Relaxed point defects in Na2Al2Si2Te2Se5S (P1)

Each is one defect in a periodic cell, named by the atoms that it adds and removes. Nearby atoms may have rearranged, and its site needn't be the most stable one. Unless it was free, the lattice is the bulk crystal's, which may come from another functional.

One interstitial Se atom (Al8Na8S4Se21Si8Te8, charge -1, atomic moments summing to 0.6 μB), relaxed in r2SCAN+rVV10:
57
Lattice="5.865 4.919 9.5781 12.4484 -0.0012 0.0003 1.8992 12.9493 0.0006" pbc="T T T"
Na 6.518 0.591 0.864
Na 13.989 7.307 0.911
Se 10.238 1.885 1.041
Na 0.768 0.724 1.093
Se 3.797 1.929 1.06
Na 7.83 7.187 1.099
Se 4.626 8.358 1.096
Se 11.01 8.325 1.17
Al 10.944 4.1 1.625
Al 4.617 4.115 1.662
Al 5.44 10.54 1.665
Al 11.823 10.524 1.695
Se 6.967 4.481 1.942
Se 13.275 4.426 2.019
Se 14.172 10.859 1.955
Se 7.744 11 2.083
S 10.258 4.956 3.605
S 4.03 4.898 3.7
S 4.706 11.199 3.694
Te 9.626 14.242 3.673
S 11.276 11.217 3.754
Si 6.121 5.299 3.896
Si 12.353 5.276 3.929
Si 13.347 11.657 3.936
Si 6.731 11.842 3.966
Te 6.784 7.719 4.112
Te 13.036 7.679 4.164
Te 13.98 14.091 4.182
Se 6.621 14.078 4.26
Na 9.641 2.917 5.559
Se 7.801 10.969 5.785
Se 13.083 4.315 5.88
Se 6.907 4.398 5.866
Se 14.117 10.758 5.909
Al 8.705 13.248 5.893
Na 4.932 9.663 6.134
Na 11.116 9.787 6.197
Na 3.997 3.315 6.297
Al 13.843 6.54 6.348
Al 7.624 6.637 6.319
Al 14.752 13.025 6.431
Se 16.173 6.864 6.8
Se 9.937 7.008 6.788
Se 10.989 13.202 6.932
Se 17.053 13.404 6.926
Se 7.771 14.119 8.028
Se 6.76 7.6 8.334
Se 13.048 7.533 8.384
Se 13.889 13.986 8.455
Si 9.962 14.249 8.642
Si 15.305 7.783 8.71
Si 9.003 7.874 8.686
Si 16.125 14.255 8.812
Te 15.957 10.196 9.03
Te 10.665 16.65 8.995
Te 9.659 10.258 9.068
Te 16.771 16.671 9.157

One interstitial Te atom (Al8Na8S4Se20Si8Te9, charge -2), loosely relaxed in r2SCAN+rVV10:
57
Lattice="5.865 4.919 9.5781 12.4484 -0.0012 0.0003 1.8992 12.9493 0.0006" pbc="T T T"
Na 13.727 7.01 0.812
Se 10.005 1.947 0.95
Na 7.811 7.381 0.869
Se 4.134 1.85 1
Na 7.099 0.721 1.052
Se 10.907 8.345 1.099
Na 12.816 0.841 1.233
Se 4.846 8.286 1.251
Al 4.79 4.06 1.643
Al 11.764 10.523 1.646
Al 10.808 4.106 1.661
Al 5.674 10.479 1.756
Se 13.168 4.39 1.916
Se 7.125 4.404 2.005
Se 8.027 10.836 1.955
Se 14.044 11.057 2.049
S 4.131 4.889 3.638
S 10.262 5.001 3.663
S 11.009 11.088 3.685
Te 16.316 14.31 3.721
S 5.173 11.111 3.836
Si 6.222 5.23 3.934
Si 12.374 5.302 3.851
Si 12.993 11.88 3.936
Te 13.116 7.706 3.986
Si 7.229 11.606 3.965
Te 6.893 7.635 4.166
Te 7.95 14.023 4.172
Te 12.661 14.307 4.18
Se 14.129 11.073 5.738
Na 5.606 15.795 5.673
Se 13.174 4.42 5.82
Al 15.057 13.392 5.753
Se 6.96 4.275 5.894
Se 8.045 10.719 5.931
Al 13.902 6.655 6.217
Na 11.348 9.689 6.168
Na 5.086 9.83 6.317
Al 7.684 6.511 6.352
Al 8.692 12.996 6.439
Na 10.301 3.45 6.476
Se 16.212 7.057 6.692
Se 10.015 6.867 6.761
Se 17.325 13.161 6.955
Se 10.961 13.387 7.032
Se 14.103 14.149 7.979
Se 13.012 7.641 8.214
Se 6.907 7.486 8.399
Se 7.752 13.957 8.442
Si 15.251 7.914 8.577
Si 16.277 14.225 8.619
Si 9.173 7.765 8.696
Si 9.977 14.216 8.893
Te 15.899 10.284 9.048
Te 16.978 16.635 8.971
Te 9.774 10.184 9.067
Te 10.563 16.649 9.257

One interstitial Te atom (Al8Na8S4Se20Si8Te9, charge -1, atomic moments summing to 0.6 μB), loosely relaxed in r2SCAN+rVV10:
57
Lattice="5.865 4.919 9.5781 12.4484 -0.0012 0.0003 1.8992 12.9493 0.0006" pbc="T T T"
Na 13.748 6.981 0.787
Na 7.827 7.301 0.9
Na 12.81 0.674 0.975
Na 7.031 0.752 1.028
Se 4.061 1.877 1.041
Se 10.006 1.939 0.958
Se 10.934 8.364 1.133
Se 4.903 8.307 1.197
Al 4.764 4.092 1.635
Al 10.835 4.092 1.653
Al 5.706 10.501 1.734
Al 11.784 10.549 1.671
Se 13.198 4.357 1.943
Se 7.101 4.405 2.009
Se 8.054 10.868 1.965
Se 14.088 11.009 2.073
S 4.1 4.93 3.626
S 10.273 4.991 3.653
S 11.047 11.202 3.696
S 5.174 11.167 3.808
Te 16 14.211 3.785
Si 6.196 5.249 3.932
Si 12.381 5.298 3.857
Si 13.072 11.867 3.945
Te 13.115 7.701 3.989
Si 7.237 11.649 3.956
Te 12.823 14.341 4.148
Te 6.904 7.649 4.152
Te 7.864 14.082 4.188
Na 3.561 2.924 5.631
Se 13.168 4.423 5.84
Se 14.113 10.981 5.781
Se 6.928 4.294 5.888
Se 8.044 10.762 5.92
Al 15.155 13.172 5.984
Na 11.271 9.646 6.118
Al 13.899 6.664 6.229
Al 7.677 6.52 6.345
Na 5.11 9.721 6.256
Al 8.662 13.041 6.44
Na 10.307 3.499 6.452
Se 16.209 7.03 6.71
Se 10.005 6.855 6.797
Se 17.395 13.152 7.008
Se 10.953 13.416 6.967
Se 14.133 14.114 8.02
Se 13.012 7.658 8.223
Se 6.877 7.519 8.377
Se 7.787 13.995 8.467
Si 15.254 7.91 8.588
Si 9.137 7.78 8.708
Si 16.309 14.241 8.668
Si 10.019 14.248 8.856
Te 9.77 10.196 9.043
Te 15.941 10.274 9.047
Te 16.99 16.647 8.984
Te 10.616 16.675 9.225

One interstitial Al atom (Al9Na8S4Se20Si8Te8, charge +3), relaxed in r2SCAN+rVV10:
57
Lattice="5.865 4.919 9.5781 12.4484 -0.0012 0.0003 1.8992 12.9493 0.0006" pbc="T T T"
Na 0.628 0.444 0.749
Se 11.191 8.493 0.892
Na 1.728 7.273 1.039
Na 7.769 7.275 1.003
Se 10.139 1.853 1.142
Se 4.954 8.419 1.109
Se 3.914 1.909 1.166
Na 9.151 13.471 1.193
Al 12.163 10.596 1.451
Al 5.801 10.624 1.57
Al 4.679 4.098 1.728
Al 10.944 4.059 1.773
Se 13.298 4.488 2.029
Se 8.16 10.775 2
Se 14.457 10.766 1.994
Se 6.97 4.484 2.273
S 11.363 11.531 3.343
S 5.171 11.543 3.558
S 3.867 5.115 3.779
Si 13.442 11.733 3.804
S 10.373 4.781 3.86
Si 12.431 5.333 3.933
Si 7.292 11.779 3.858
Na 4.79 14.426 3.889
Si 5.993 5.475 4.042
Te 14.117 14.153 4.025
Te 7.993 14.192 4.091
Te 12.804 7.793 4.183
Te 6.741 7.815 4.286
Na 10.788 9.85 5.796
Se 14.04 10.808 5.82
Se 13.489 4.48 5.902
Se 7.944 10.858 5.869
Se 6.243 4.514 6.161
Al 16.15 4.871 6.203
Na 4.958 10.168 6.175
Na 12.364 15.925 6.178
Al 14.845 13.009 6.274
Al 13.623 6.869 6.426
Al 8.684 13.101 6.357
Al 7.416 6.738 6.548
Se 17.223 13.262 6.637
Se 16.025 7.268 6.756
Se 11.021 13.304 6.823
Se 9.768 6.936 6.9
Se 14.136 14.156 8.246
Se 7.88 14.1 8.358
Si 16.399 14.307 8.476
Se 12.936 7.53 8.584
Se 6.701 7.719 8.582
Si 10.135 14.282 8.696
Te 17.228 16.723 8.706
Si 8.981 7.881 8.83
Si 15.166 7.866 8.907
Te 10.872 16.688 8.935
Te 9.78 10.24 9.149
Te 15.877 10.235 9.219

One interstitial Al atom (Al9Na8S4Se20Si8Te8, charge +2, atomic moments summing to 0.5 μB), loosely relaxed in r2SCAN+rVV10:
57
Lattice="5.865 4.919 9.5781 12.4484 -0.0012 0.0003 1.8992 12.9493 0.0006" pbc="T T T"
Na 0.457 0.393 0.666
Se 11.149 8.42 0.977
Na 7.137 0.617 1.139
Se 10.121 1.847 1.136
Na 1.717 7.268 1.094
Na 7.871 7.316 1.056
Se 4.956 8.465 1.116
Se 3.96 1.971 1.16
Al 12.026 10.566 1.587
Al 5.767 10.678 1.594
Al 10.929 4.065 1.707
Al 4.713 4.187 1.681
Se 13.271 4.455 2.031
Se 14.361 10.759 2.034
Se 8.126 10.858 2.004
Se 7.025 4.543 2.158
S 11.323 11.494 3.522
S 5.142 11.629 3.568
S 10.281 4.842 3.741
S 3.949 5.127 3.693
Si 12.358 5.307 3.927
Si 13.421 11.717 3.882
Si 7.264 11.846 3.871
Na 4.758 14.622 3.94
Si 6.062 5.481 3.976
Te 14.082 14.141 4.08
Te 7.97 14.251 4.119
Te 12.865 7.752 4.182
Te 6.765 7.848 4.253
Se 13.304 4.385 5.856
Na 10.814 9.773 5.869
Se 14.104 10.794 5.872
Se 7.927 10.903 5.864
Se 6.542 4.504 6.043
Na 4.896 10.085 6.067
Al 16.335 4.523 6.244
Na 12.329 16.055 6.166
Al 14.856 13.021 6.327
Al 13.694 6.703 6.377
Al 8.672 13.141 6.373
Al 7.522 6.734 6.475
Se 16.092 7.024 6.75
Se 17.219 13.309 6.705
Se 11.007 13.386 6.829
Se 9.858 6.967 6.887
Se 14.117 14.141 8.302
Se 7.863 14.118 8.386
Se 12.982 7.518 8.485
Se 6.75 7.668 8.524
Si 16.382 14.307 8.574
Si 10.117 14.332 8.715
Si 15.218 7.79 8.822
Si 9.015 7.89 8.809
Te 17.149 16.71 8.903
Te 10.825 16.744 8.969
Te 15.929 10.171 9.098
Te 9.76 10.274 9.09

One interstitial Si atom (Al8Na8S4Se20Si9Te8, charge +4), relaxed in r2SCAN+rVV10:
57
Lattice="5.865 4.919 9.5781 12.4484 -0.0012 0.0003 1.8992 12.9493 0.0006" pbc="T T T"
Se 4.858 8.487 0.996
Se 10.368 1.795 1.129
Se 3.972 1.852 1.088
Na 8.058 7.351 1.138
Se 11.253 8.304 1.065
Na 1.934 7.132 1.392
Al 4.63 4.157 1.518
Na 9.47 13.621 1.534
Al 5.433 10.745 1.566
Al 11.001 4.073 1.681
Al 12.06 10.471 1.66
Se 7.798 11.057 1.78
Na 3.148 13.679 1.838
Se 13.331 4.337 2.097
Se 6.943 4.56 2.064
Se 14.343 10.774 2.22
S 3.802 5.145 3.414
S 11.191 11.435 3.501
S 4.892 11.711 3.527
S 10.289 4.991 3.626
Si 7.03 11.948 3.739
Si 5.844 5.542 3.782
Si 12.389 5.233 3.983
Si 13.263 11.747 3.999
Te 6.627 7.905 4.113
Te 7.743 14.338 4.089
Te 13.838 14.181 4.284
Te 13.139 7.607 4.38
Na 15.351 2.635 4.705
Se 7.823 10.909 5.635
Se 6.631 4.508 5.841
Na 10.875 9.647 5.788
Se 13.069 4.155 5.928
Na 10.071 3.351 6.025
Na 4.748 10.118 5.986
Se 13.928 10.841 6.006
Al 7.692 6.749 6.131
Al 8.539 13.124 6.251
Al 14.779 13.049 6.431
Al 13.835 6.312 6.531
Se 17.178 13.198 6.672
Se 9.96 6.766 6.757
Se 10.857 13.51 6.777
Se 16.285 6.763 6.899
Si 5.531 5.228 7.906
Se 6.731 7.432 8.313
Se 7.652 13.86 8.37
Se 14.262 14.236 8.451
Se 13.129 7.271 8.589
Si 16.538 14.151 8.627
Si 9.101 7.634 8.698
Si 9.86 14.27 8.654
Te 9.578 10.085 8.848
Si 15.336 7.724 8.863
Te 17.495 16.589 8.85
Te 10.131 16.801 8.949
Te 15.991 10.116 9.066

S in place of one Na atom (Al8Na7S5Se20Si8Te8, charge +1), loosely relaxed in r2SCAN+rVV10:
56
Lattice="5.865 4.919 9.5781 12.4484 -0.0012 0.0003 1.8992 12.9493 0.0006" pbc="T T T"
S 2.399 12.55 0.624
Na 1.502 6.938 0.834
Na 7.01 0.933 1.09
Se 10.103 1.975 1.061
Se 11.086 8.436 1.088
Se 4.051 1.896 1.178
Na 8.222 7.187 1.194
Se 4.842 8.361 1.177
Al 11.017 4.139 1.537
Al 4.762 4.15 1.582
Al 11.794 10.646 1.62
Al 5.603 10.513 1.868
Se 13.343 4.352 2.032
Se 7.106 4.475 1.973
Se 14.266 10.82 2.033
Se 7.928 10.979 1.986
S 10.298 5.152 3.443
S 4.086 5.094 3.532
S 11.266 11.527 3.623
Si 12.397 5.377 3.832
S 4.993 11.484 3.784
Si 6.18 5.339 3.872
Si 7.112 11.832 3.951
Si 13.335 11.921 3.975
Te 13.107 7.793 4.069
Te 14.083 14.264 4.098
Te 6.931 7.719 4.221
Te 7.772 14.239 4.221
Na 9.552 3.026 5.161
Na 3.574 3.316 5.729
Se 6.864 4.309 5.821
Se 13.059 4.459 5.828
Na 10.951 9.529 5.894
Na 4.801 9.593 5.915
Se 7.944 10.853 5.858
Se 14.069 10.915 5.871
Al 13.894 6.664 6.297
Al 7.675 6.5 6.417
Al 8.599 13.099 6.398
Al 14.791 13.171 6.368
Se 16.223 6.891 6.776
Se 17.121 13.513 6.806
Se 10.005 6.732 6.892
Se 10.916 13.521 6.913
Se 13.086 7.692 8.297
Se 7.711 14.017 8.439
Se 13.977 14.086 8.426
Se 6.87 7.227 8.549
Si 15.337 7.867 8.656
Si 16.225 14.383 8.717
Si 9.108 7.665 8.786
Si 9.926 14.234 8.827
Te 9.72 10.119 8.944
Te 16.149 10.244 8.901
Te 16.946 16.774 9.036
Te 10.412 16.752 9.326

S in place of one Na atom (Al8Na7S5Se20Si8Te8, charge -1), loosely relaxed in r2SCAN+rVV10:
56
Lattice="5.865 4.919 9.5781 12.4484 -0.0012 0.0003 1.8992 12.9493 0.0006" pbc="T T T"
Se 10.153 1.93 1.055
Se 3.885 1.969 1.119
Na 7.974 7.141 1.112
Se 5.079 8.365 1.054
Na 1.87 7.244 1.193
Se 11.192 8.351 1.235
Na 0.948 0.852 1.266
Na 9.264 13.566 1.3
Al 10.871 4.181 1.553
Al 5.853 10.57 1.597
Al 11.963 10.607 1.55
Al 4.685 4.175 1.659
Se 13.201 4.515 1.998
Se 8.173 10.855 2.037
Se 14.291 10.997 2.003
Se 7.027 4.425 2.079
S 10.16 5.151 3.478
S 11.193 11.455 3.507
S 3.987 5.046 3.606
S 5.13 11.414 3.551
Si 13.26 11.882 3.832
Si 12.251 5.398 3.885
Si 7.217 11.778 3.907
Si 6.065 5.322 3.958
Te 13.58 14.351 4.039
Te 6.757 7.742 4.203
Te 13.028 7.774 4.225
Te 7.811 14.194 4.175
Na 16.826 9.567 5.618
S 16.724 14.092 5.583
Se 12.856 4.376 5.831
Na 10.803 9.682 5.755
Se 14.079 11.022 5.792
Na 9.799 3.473 5.857
Se 6.818 4.394 5.924
Se 7.954 10.856 5.884
Al 14.732 13.322 6.134
Al 13.75 6.511 6.402
Al 7.569 6.612 6.399
Al 8.672 13.117 6.378
Se 16.087 6.852 6.792
Se 9.902 6.971 6.812
Se 11.019 13.484 6.755
Se 17.621 12.952 7.261
Se 6.79 7.587 8.439
Se 14.213 13.973 8.372
Se 12.969 7.417 8.474
Se 7.966 14.068 8.46
Si 15.214 7.769 8.689
Si 9.038 7.864 8.74
Si 10.205 14.326 8.711
Si 16.449 14.179 8.8
Te 17.153 16.572 8.85
Te 15.865 10.172 8.927
Te 9.8 10.247 9.005
Te 10.898 16.723 9.036

S in place of one Na atom (Al8Na7S5Se20Si8Te8, charge -3), relaxed in r2SCAN+rVV10:
56
Lattice="5.865 4.919 9.5781 12.4484 -0.0012 0.0003 1.8992 12.9493 0.0006" pbc="T T T"
Se 10.181 1.88 1.037
Se 5.043 8.468 1.001
Na 0.7 0.734 1.104
Se 3.801 2.101 1.089
Se 11.277 8.238 1.082
Na 7.4 0.636 1.207
Na 8.399 7.224 1.299
Na 1.876 7.146 1.424
Al 10.878 4.144 1.499
Al 4.663 4.295 1.532
Al 5.732 10.695 1.556
Al 11.985 10.454 1.728
Se 7.004 4.468 1.924
Se 8.083 10.978 1.952
Se 14.359 10.698 2.146
Se 13.104 4.28 2.263
S 9.921 5.252 3.211
S 4.008 5.37 3.364
S 5.082 11.54 3.552
Si 6.072 5.479 3.773
S 11.338 11.217 3.776
Si 7.177 11.867 3.856
Si 11.911 5.244 4.047
Si 13.427 11.648 3.992
Te 6.864 7.861 4.093
Te 7.78 14.282 4.141
Te 14.022 14.084 4.186
Te 13.156 7.386 4.367
Na 9.314 3.082 5.03
Se 6.755 4.508 5.756
Se 7.913 10.896 5.797
S 15.017 3.716 5.894
Se 11.71 4.304 6.027
Na 4.803 9.816 5.998
Se 14.212 10.79 5.965
Na 11.509 9.397 6.194
Al 14.127 5.621 6.287
Al 7.561 6.693 6.326
Al 8.611 13.135 6.338
Al 14.955 13.069 6.402
Se 16.291 7.002 6.692
Se 10.952 13.522 6.724
Se 9.862 7.018 6.847
Se 17.285 13.155 6.841
Se 13.148 6.979 8.248
Se 6.723 7.666 8.361
Se 7.864 14.008 8.425
Se 14.208 14.043 8.443
Si 15.286 7.664 8.559
Si 8.961 7.968 8.694
Si 16.492 14.228 8.692
Si 10.094 14.379 8.669
Te 15.862 10.12 8.897
Te 9.738 10.356 8.9
Te 10.73 16.796 8.978
Te 17.285 16.575 9.077

S in place of one Al atom (Al7Na8S5Se20Si8Te8, charge +1), relaxed in r2SCAN+rVV10:
56
Lattice="5.865 4.919 9.5781 12.4484 -0.0012 0.0003 1.8992 12.9493 0.0006" pbc="T T T"
Na 7.881 7.169 0.913
Na 0.754 0.614 1.007
Se 10.181 1.889 1.039
Se 3.935 1.955 1.105
Se 4.903 8.392 1.128
Se 11.071 8.383 1.062
Na 14.132 7.29 1.174
Na 9.157 13.519 1.213
Al 10.897 4.117 1.604
Al 4.742 4.165 1.615
Al 5.706 10.604 1.62
Al 11.91 10.586 1.555
Se 7.078 4.44 2.008
Se 13.241 4.48 1.963
Se 14.253 10.822 2.001
Se 8.045 10.738 2.096
S 11.224 11.556 3.489
S 10.22 4.938 3.602
S 4.023 5.043 3.567
S 5.01 11.454 3.598
Si 13.325 11.792 3.845
Si 6.119 5.137 3.948
Si 12.308 5.295 3.895
Si 7.109 11.724 3.934
Te 7.785 14.147 4.123
Te 14.06 14.182 4.082
Te 12.899 7.718 4.212
Te 6.882 7.561 4.358
Na 3.606 3.11 5.675
Se 6.739 4.017 5.785
Se 13.095 4.321 5.826
Se 13.99 10.842 5.838
Na 10.033 3.111 5.851
Na 17.003 9.83 5.916
Na 10.893 10.005 5.871
Se 7.816 10.836 5.935
Al 13.833 6.553 6.348
Al 14.808 13.061 6.316
Al 8.579 13.079 6.377
S 7.613 6.528 6.522
Se 16.161 6.963 6.754
Se 9.875 7.095 6.804
Se 17.145 13.321 6.775
Se 10.924 13.366 6.811
Se 14.014 14.078 8.327
Se 13.01 7.42 8.426
Se 7.816 14.051 8.419
Se 6.846 7.762 8.455
Si 15.259 7.795 8.685
Si 10.066 14.294 8.724
Si 16.27 14.28 8.664
Si 9.113 7.968 8.819
Te 17.033 16.66 8.913
Te 15.922 10.201 8.993
Te 9.834 10.325 9.031
Te 10.802 16.697 8.983

S in place of one Si atom (Al8Na8S5Se20Si7Te8, charge +2), relaxed in r2SCAN+rVV10:
56
Lattice="5.865 4.919 9.5781 12.4484 -0.0012 0.0003 1.8992 12.9493 0.0006" pbc="T T T"
Na 8.15 12.891 0.019
Na 13.993 7.384 0.926
Se 4.757 8.364 0.885
Se 10.505 1.81 1.008
Se 11.117 8.357 1.072
Na 8.18 7.144 1.187
Al 11.151 4.03 1.631
Al 5.638 10.504 1.611
Al 11.848 10.573 1.693
Al 4.874 4.096 2.037
Se 8.015 10.583 1.961
Se 4.256 1.76 2.073
Se 14.213 10.698 2.074
Se 7.202 4.407 2.253
Se 13.409 4.652 2.281
S 10.205 4.709 3.594
S 5.089 11.502 3.568
Te 8.16 14.027 3.642
S 11.238 11.464 3.674
Si 7.203 11.634 3.796
Si 13.356 11.707 3.918
S 4.23 5.016 3.989
Si 12.186 5.198 4.107
Si 6.331 5.364 4.137
Te 6.886 7.806 4.077
Te 14.041 14.12 4.136
Na 15.106 2.602 4.563
Te 12.199 7.698 4.647
Na 10.079 3.116 5.917
Na 4.65 9.794 5.88
Se 14.073 10.774 5.908
Se 7.827 10.986 5.897
Se 13.019 4.326 6.064
Se 7.321 4.607 6.055
Al 8.09 6.908 6.175
Al 8.352 13.283 6.307
Na 11.025 10.489 6.449
Al 14.812 13.017 6.36
Al 13.747 6.585 6.595
Se 10.739 13.52 6.642
Se 10.425 7.466 6.675
Se 16.1 6.988 6.756
Se 17.165 13.369 6.757
Se 6.984 7.831 8.129
Se 7.706 14.398 8.281
Se 14.04 13.998 8.395
Si 9.986 14.458 8.599
Se 13.126 7.514 8.69
Si 16.303 14.28 8.678
Na 5.707 4.981 8.755
Si 15.405 7.79 8.802
S 8.986 7.763 9.078
Te 16.117 10.182 9.085
Te 16.952 16.68 9.06
Te 10.797 16.818 9.085
Te 9.745 10.099 9.433

S in place of one Si atom (Al8Na8S5Se20Si7Te8, charge +1, atomic moments summing to 0.6 μB), loosely relaxed in r2SCAN+rVV10:
56
Lattice="5.865 4.919 9.5781 12.4484 -0.0012 0.0003 1.8992 12.9493 0.0006" pbc="T T T"
Na 8.263 13.196 0.489
Se 10.501 1.794 0.971
Se 4.793 8.388 1.03
Na 8.103 7.133 1.143
Na 14.006 7.428 1.066
Se 11.073 8.363 1.121
Al 11.152 4.009 1.602
Se 4.047 1.867 1.651
Al 5.632 10.573 1.697
Al 11.835 10.576 1.717
Al 4.83 4.091 1.9
Se 7.17 4.417 2.141
Se 7.993 10.731 2.077
Se 14.205 10.699 2.067
Se 13.415 4.598 2.206
S 10.236 4.697 3.569
S 5.029 11.513 3.659
S 11.255 11.491 3.691
S 4.212 4.982 3.887
Si 13.374 11.697 3.931
Si 7.144 11.773 3.92
Si 6.309 5.345 4.041
Te 6.882 7.795 4.034
Te 7.949 14.164 3.989
Si 12.236 5.176 4.055
Te 14.079 14.101 4.153
Na 2.828 2.383 4.417
Te 12.32 7.664 4.567
Na 10.064 3.067 5.883
Se 14.085 10.762 5.918
Se 13.075 4.28 5.993
Se 7.299 4.569 5.968
Na 4.78 9.801 5.97
Se 7.825 10.944 5.954
Al 8.054 6.872 6.132
Na 10.983 10.439 6.361
Al 14.813 13.005 6.399
Al 8.494 13.211 6.365
Al 13.775 6.536 6.532
Se 10.365 7.49 6.64
Se 16.132 6.953 6.723
Se 17.155 13.356 6.828
Se 10.86 13.452 6.801
Se 6.895 7.791 8.055
Se 14.012 13.996 8.422
Se 7.76 14.3 8.352
Se 13.144 7.53 8.599
Na 5.69 4.87 8.695
Si 16.269 14.28 8.721
Si 10.026 14.415 8.703
Si 15.419 7.777 8.753
S 8.978 7.883 8.895
Te 16.115 10.173 9.066
Te 16.914 16.683 9.094
Te 10.788 16.796 9.111
Te 9.724 10.245 9.342

Se in place of one Na atom (Al8Na7S4Se21Si8Te8, charge +1), loosely relaxed in r2SCAN+rVV10:
56
Lattice="5.865 4.919 9.5781 12.4484 -0.0012 0.0003 1.8992 12.9493 0.0006" pbc="T T T"
Se 2.408 13.043 0.368
Se 10.346 1.872 1.026
Na 13.992 7.068 0.959
Na 6.986 0.775 1.103
Se 11.089 8.451 1.135
Se 4.072 1.885 1.17
Na 8.268 7.139 1.247
Se 4.745 8.429 1.19
Al 11.133 4.098 1.535
Al 4.796 4.136 1.598
Al 11.801 10.692 1.604
Al 5.526 10.595 1.825
Se 7.143 4.435 1.983
Se 7.874 10.941 2.02
Se 14.202 10.995 1.971
Se 13.434 4.396 2.056
S 10.338 5.062 3.435
S 4.127 5.052 3.56
S 11.211 11.595 3.589
S 4.932 11.548 3.757
Si 6.221 5.31 3.881
Si 12.422 5.352 3.866
Si 13.298 11.943 3.92
Si 7.055 11.826 3.964
Te 13.085 7.772 4.139
Te 6.931 7.709 4.21
Te 7.747 14.227 4.221
Te 14.042 14.292 4.191
Na 9.588 2.974 5.238
Na 15.982 3.231 5.748
Se 6.933 4.294 5.829
Na 4.609 9.601 5.782
Na 10.915 9.662 5.823
Se 14.009 10.888 5.824
Se 13.07 4.414 5.859
Se 7.855 10.85 5.888
Al 13.91 6.614 6.335
Al 7.75 6.483 6.357
Al 8.537 13.092 6.417
Al 14.73 13.115 6.414
Se 16.263 6.849 6.734
Se 17.065 13.439 6.849
Se 10.056 6.807 6.862
Se 10.854 13.48 6.938
Se 13.184 7.598 8.392
Se 7.648 14.059 8.43
Se 6.913 7.265 8.507
Se 13.927 13.979 8.499
Si 15.444 7.787 8.653
Si 9.195 7.689 8.788
Si 9.863 14.288 8.821
Si 16.173 14.323 8.754
Te 16.199 10.175 8.908
Te 9.754 10.135 8.971
Te 16.84 16.731 9.001
Te 10.502 16.779 9.202

Se in place of one Na atom (Al8Na7S4Se21Si8Te8, charge -1), loosely relaxed in r2SCAN+rVV10:
56
Lattice="5.865 4.919 9.5781 12.4484 -0.0012 0.0003 1.8992 12.9493 0.0006" pbc="T T T"
Se 14.465 12.801 0.748
Na 13.967 7.068 0.933
Na 6.956 0.719 0.966
Se 4.96 8.357 1.086
Se 11.085 8.376 1.093
Se 3.941 1.875 1.182
Se 9.823 2.088 1.168
Na 7.959 7.345 1.19
Al 5.753 10.592 1.531
Al 4.666 4.108 1.645
Al 11.939 10.564 1.629
Al 10.798 4.196 1.662
Se 13.162 4.406 2.026
Se 6.99 4.539 2.008
Se 14.359 10.807 1.991
Se 8.102 10.872 1.976
S 5.074 11.475 3.511
S 3.981 4.982 3.631
S 11.334 11.47 3.609
S 10.207 5.073 3.674
Si 6.071 5.331 3.933
Si 12.316 5.351 3.911
Si 7.16 11.757 3.858
Si 13.429 11.798 3.941
Te 13.024 7.763 4.131
Te 7.872 14.152 4.143
Te 14.194 14.155 4.051
Te 6.733 7.728 4.28
Na 10.097 3.037 5.791
Se 7.862 10.781 5.825
Na 3.851 3.201 5.906
Se 6.83 4.317 5.855
Se 13.091 4.419 5.868
Na 4.671 9.801 5.887
Se 14.133 10.832 5.907
Na 11.01 9.728 6.05
Al 8.655 12.993 6.342
Al 14.852 13.106 6.33
Al 13.825 6.659 6.354
Al 7.538 6.536 6.471
Se 10.999 13.212 6.775
Se 17.194 13.412 6.792
Se 9.868 6.902 6.873
Se 16.116 7.02 6.881
Se 12.915 7.672 8.32
Se 7.9 14.002 8.364
Se 14.051 14.06 8.368
Se 6.732 7.358 8.554
Si 10.17 14.222 8.667
Si 16.295 14.323 8.695
Si 8.969 7.705 8.827
Si 15.149 7.953 8.757
Te 10.99 16.568 8.829
Te 15.941 10.322 9.029
Te 17.141 16.676 9.002
Te 9.602 10.145 9.053

Se in place of one Al atom (Al7Na8S4Se21Si8Te8, charge +1), relaxed in r2SCAN+rVV10:
56
Lattice="5.865 4.919 9.5781 12.4484 -0.0012 0.0003 1.8992 12.9493 0.0006" pbc="T T T"
Na 7.972 7.178 0.961
Na 0.825 0.641 1.123
Se 3.949 1.926 1.104
Se 10.17 1.895 1.062
Se 4.883 8.399 1.127
Se 11.071 8.386 1.077
Na 7.177 0.629 1.164
Na 1.705 7.257 1.177
Al 4.729 4.142 1.585
Al 10.916 4.114 1.621
Al 5.68 10.617 1.605
Al 11.898 10.593 1.576
Se 7.071 4.418 1.958
Se 13.259 4.451 1.995
Se 14.242 10.84 2.009
Se 8.02 10.804 2.059
S 4.008 5.025 3.535
S 11.214 11.534 3.526
S 10.237 4.959 3.611
S 4.988 11.487 3.579
Si 6.103 5.18 3.857
Si 12.329 5.301 3.908
Si 7.088 11.749 3.918
Si 13.314 11.782 3.868
Te 7.785 14.161 4.137
Te 14.03 14.178 4.115
Te 6.815 7.614 4.194
Te 12.951 7.718 4.198
Na 3.581 3.117 5.713
Se 6.762 4.055 5.715
Se 13.106 4.331 5.846
Na 10.072 3.104 5.864
Na 17.009 9.822 5.889
Na 10.926 9.921 5.869
Se 7.795 10.822 5.9
Se 14 10.834 5.856
Al 13.863 6.562 6.348
Al 14.8 13.056 6.34
Al 8.569 13.054 6.375
Se 7.555 6.487 6.482
Se 16.192 6.946 6.767
Se 9.953 7.057 6.847
Se 17.135 13.336 6.791
Se 10.912 13.351 6.81
Se 13.038 7.472 8.401
Se 7.794 14.025 8.415
Se 14.002 14.067 8.351
Se 6.834 7.773 8.557
Si 15.291 7.798 8.694
Si 10.043 14.281 8.716
Si 16.258 14.287 8.684
Si 9.108 7.938 8.815
Te 17.012 16.671 8.938
Te 15.972 10.198 8.997
Te 9.825 10.302 9.008
Te 10.769 16.687 8.96
